Relaxed surfaces of GeCo3Fe2 (P-3m1)

Miller indices refer to the conventional cell with roughly a = 4.0 Å, c = 4.9 Å. A slab's termination, or an adsorbate's site, needn't be the most stable one. Unless it was free, the lattice is the bulk crystal's, which may come from another functional.

A (10-12) slab (15 Co, 10 Fe and 5 Ge atoms, net moment 49.9 μB), relaxed in RPBE:
30
Lattice="4.0845 0 0 0 8.6754 0 0 0 22.3614" pbc="T T F"
Ge 0 2.877 6.948
Fe 0 5.802 7.077
Fe 0 8.666 7.103
Co 2.042 1.48 7.219
Co 2.042 4.328 7.217
Co 2.042 7.222 7.218
Ge 2.042 0.031 9.148
Fe 2.042 2.915 9.148
Co 0 4.346 9.135
Fe 2.042 5.78 9.102
Co 0 7.223 9.115
Co 0 1.489 9.176
Fe 0 0.02 11.185
Co 2.042 1.475 11.181
Fe 0 2.93 11.177
Co 2.042 4.358 11.18
Ge 0 5.812 11.181
Co 2.042 7.267 11.182
Fe 2.042 0.035 13.214
Co 0 1.461 13.185
Ge 2.042 2.918 13.214
Co 0 4.401 13.247
Co 0 7.279 13.227
Fe 2.042 5.845 13.26
Co 2.042 1.469 15.142
Co 2.042 4.403 15.144
Co 2.042 7.296 15.145
Fe 0 2.959 15.258
Fe 0 5.823 15.284
Ge 0 0.072 15.413

A (10-12) slab with C added as an adsorbate (1 C, 30 Co, 20 Fe and 10 Ge atoms, net moment 98.4 μB), relaxed in RPBE with the first 36 atoms held:
61
Lattice="8.169 0 0 0 8.6754 0 0 0 22.3614" pbc="T T F"
Ge 0 2.877 5.698
Ge 4.085 2.877 5.698
Fe 0 5.802 5.827
Fe 4.085 5.802 5.827
Fe 0 8.666 5.853
Fe 4.085 8.666 5.853
Co 2.042 1.48 5.969
Co 6.127 1.48 5.969
Co 2.042 4.328 5.967
Co 6.127 4.328 5.967
Co 2.042 7.222 5.968
Co 6.127 7.222 5.968
Ge 2.042 0.031 7.898
Ge 6.127 0.031 7.898
Co 0 1.489 7.926
Co 4.085 1.489 7.926
Fe 2.042 2.915 7.898
Fe 6.127 2.915 7.898
Co 0 4.346 7.885
Co 4.085 4.346 7.885
Fe 2.042 5.78 7.852
Fe 6.127 5.78 7.852
Co 0 7.223 7.865
Co 4.085 7.223 7.865
Fe 0 0.02 9.935
Fe 4.085 0.02 9.935
Co 2.042 1.475 9.931
Co 6.127 1.475 9.931
Fe 0 2.93 9.927
Fe 4.085 2.93 9.927
Co 2.042 4.358 9.93
Co 6.127 4.358 9.93
Ge 0 5.812 9.931
Ge 4.085 5.812 9.931
Co 2.042 7.267 9.932
Co 6.127 7.267 9.932
Fe 2.042 0.065 11.932
Co 4.098 1.457 11.927
Co 8.155 1.457 11.927
Ge 2.042 2.892 11.887
Fe 6.127 0.015 11.958
Ge 6.127 2.934 11.97
Co 0.008 4.397 12.007
Co 4.077 4.397 12.007
Fe 6.127 5.845 12.03
Co 0.015 7.285 11.996
Co 4.069 7.285 11.996
Fe 2.042 5.861 12.066
Co 6.127 1.443 13.874
Co 2.042 1.514 13.863
Co 2.042 4.128 13.889
Co 6.127 4.438 13.924
Co 6.127 7.278 13.917
Fe 4.138 2.906 14.006
Fe 8.115 2.906 14.006
Co 2.042 7.569 13.982
Fe 0.05 5.81 14.067
Fe 4.034 5.81 14.067
Ge 4.102 0.115 14.173
Ge 8.151 0.115 14.173
C 2.042 5.831 14.403

A (10-12) slab with O added as an adsorbate (30 Co, 20 Fe, 10 Ge and 1 O atoms, net moment 100.7 μB), relaxed in RPBE with the first 36 atoms held:
61
Lattice="8.169 0 0 0 8.6754 0 0 0 22.3614" pbc="T T F"
Ge 0 2.877 5.698
Ge 4.085 2.877 5.698
Fe 0 5.802 5.827
Fe 4.085 5.802 5.827
Fe 0 8.666 5.853
Fe 4.085 8.666 5.853
Co 2.042 1.48 5.969
Co 6.127 1.48 5.969
Co 2.042 4.328 5.967
Co 6.127 4.328 5.967
Co 2.042 7.222 5.968
Co 6.127 7.222 5.968
Ge 2.042 0.031 7.898
Ge 6.127 0.031 7.898
Co 0 1.489 7.926
Co 4.085 1.489 7.926
Fe 2.042 2.915 7.898
Fe 6.127 2.915 7.898
Co 0 4.346 7.885
Co 4.085 4.346 7.885
Fe 2.042 5.78 7.852
Fe 6.127 5.78 7.852
Co 0 7.223 7.865
Co 4.085 7.223 7.865
Fe 0 0.02 9.935
Fe 4.085 0.02 9.935
Co 2.042 1.475 9.931
Co 6.127 1.475 9.931
Fe 0 2.93 9.927
Fe 4.085 2.93 9.927
Co 2.042 4.358 9.93
Co 6.127 4.358 9.93
Ge 0 5.812 9.931
Ge 4.085 5.812 9.931
Co 2.042 7.267 9.932
Co 6.127 7.267 9.932
Fe 2.05 0.033 11.948
Fe 6.119 0.033 11.948
Co 0 1.462 11.932
Co 4.085 1.461 11.931
Ge 2.035 2.931 11.976
Ge 6.134 2.931 11.976
Co 0 4.405 11.985
Co 4.085 4.398 12.023
Fe 2.037 5.833 12.021
Fe 6.132 5.833 12.021
Co 0 7.282 11.965
Co 4.085 7.272 11.972
Co 2.044 1.45 13.879
Co 6.125 1.45 13.879
Co 2.046 7.312 13.887
Co 6.123 7.312 13.887
Fe 0 2.832 14.048
Fe 4.085 2.941 14.002
Co 2.049 4.4 13.968
Co 6.12 4.4 13.968
Fe 4.085 5.828 14.035
Ge 0 0.06 14.135
Fe 0 5.939 14.057
Ge 4.085 0.067 14.167
O 0 4.375 15.101

A (10-12) slab with O added as an adsorbate (30 Co, 20 Fe, 10 Ge and 1 O atoms, net moment 100.1 μB), relaxed in RPBE with the first 36 atoms held:
61
Lattice="8.169 0 0 0 8.6754 0 0 0 22.3614" pbc="T T F"
Ge 0 2.877 5.698
Ge 4.085 2.877 5.698
Fe 0 5.802 5.827
Fe 4.085 5.802 5.827
Fe 0 8.666 5.853
Fe 4.085 8.666 5.853
Co 2.042 1.48 5.969
Co 6.127 1.48 5.969
Co 2.042 4.328 5.967
Co 6.127 4.328 5.967
Co 2.042 7.222 5.968
Co 6.127 7.222 5.968
Ge 2.042 0.031 7.898
Ge 6.127 0.031 7.898
Co 0 1.489 7.926
Co 4.085 1.489 7.926
Fe 2.042 2.915 7.898
Fe 6.127 2.915 7.898
Co 0 4.346 7.885
Co 4.085 4.346 7.885
Fe 2.042 5.78 7.852
Fe 6.127 5.78 7.852
Co 0 7.223 7.865
Co 4.085 7.223 7.865
Fe 0 0.02 9.935
Fe 4.085 0.02 9.935
Co 2.042 1.475 9.931
Co 6.127 1.475 9.931
Fe 0 2.93 9.927
Fe 4.085 2.93 9.927
Co 2.042 4.358 9.93
Co 6.127 4.358 9.93
Ge 0 5.812 9.931
Ge 4.085 5.812 9.931
Co 2.042 7.267 9.932
Co 6.127 7.267 9.932
Fe 2.043 0.031 11.944
Co 0 1.473 11.943
Co 4.085 1.455 11.931
Fe 6.128 0.034 11.959
Ge 2.042 2.933 11.979
Ge 6.137 2.917 11.955
Co 4.085 4.396 12
Co 8.168 4.401 11.999
Fe 2.04 5.835 12.021
Fe 6.134 5.845 11.998
Co 4.088 7.276 11.97
Co 8.165 7.271 11.978
Co 2.052 1.425 13.869
Co 6.154 1.479 13.884
Co 6.061 4.396 13.881
Co 2.054 7.331 13.878
Co 6.151 7.283 13.89
Fe 4.095 2.925 13.994
Co 2.136 4.393 13.952
Fe 4.09 5.845 14.029
Ge 8.164 0.063 14.138
Fe 0.021 2.917 14.102
Fe 0.015 5.85 14.092
Ge 4.12 0.066 14.159
O 0.621 4.378 15.14

A (10-12) slab (30 Co, 20 Fe and 10 Ge atoms, net moment 100 μB), relaxed in RPBE with the first 36 atoms held:
60
Lattice="8.169 0 0 0 8.6754 0 0 0 22.3614" pbc="T T F"
Ge 0 2.877 5.698
Ge 4.085 2.877 5.698
Fe 0 5.802 5.827
Fe 4.085 5.802 5.827
Fe 0 8.666 5.853
Fe 4.085 8.666 5.853
Co 2.042 1.48 5.969
Co 6.127 1.48 5.969
Co 2.042 4.328 5.967
Co 6.127 4.328 5.967
Co 2.042 7.222 5.968
Co 6.127 7.222 5.968
Ge 2.042 0.031 7.898
Ge 6.127 0.031 7.898
Co 0 1.489 7.926
Co 4.085 1.489 7.926
Fe 2.042 2.915 7.898
Fe 6.127 2.915 7.898
Co 0 4.346 7.885
Co 4.085 4.346 7.885
Fe 2.042 5.78 7.852
Fe 6.127 5.78 7.852
Co 0 7.223 7.865
Co 4.085 7.223 7.865
Fe 0 0.02 9.935
Fe 4.085 0.02 9.935
Co 2.042 1.475 9.931
Co 6.127 1.475 9.931
Fe 0 2.93 9.927
Fe 4.085 2.93 9.927
Co 2.042 4.358 9.93
Co 6.127 4.358 9.93
Ge 0 5.812 9.931
Ge 4.085 5.812 9.931
Co 2.042 7.267 9.932
Co 6.127 7.267 9.932
Co 0.003 1.46 11.936
Co 4.086 1.459 11.935
Fe 2.044 0.034 11.964
Fe 6.129 0.034 11.963
Ge 2.044 2.923 11.962
Ge 6.129 2.922 11.963
Co 0.002 4.402 11.995
Co 4.088 4.403 11.995
Fe 2.044 5.843 12.007
Fe 6.13 5.845 12.008
Co 0.003 7.279 11.976
Co 4.086 7.279 11.975
Co 2.045 1.473 13.888
Co 6.131 1.469 13.888
Co 2.045 4.404 13.893
Co 6.131 4.406 13.895
Co 2.045 7.294 13.895
Co 6.13 7.297 13.896
Fe 0.004 2.962 14.003
Fe 4.088 2.958 14.003
Fe 0.004 5.822 14.032
Fe 4.087 5.824 14.033
Ge 0.004 0.07 14.162
Ge 4.088 0.071 14.158
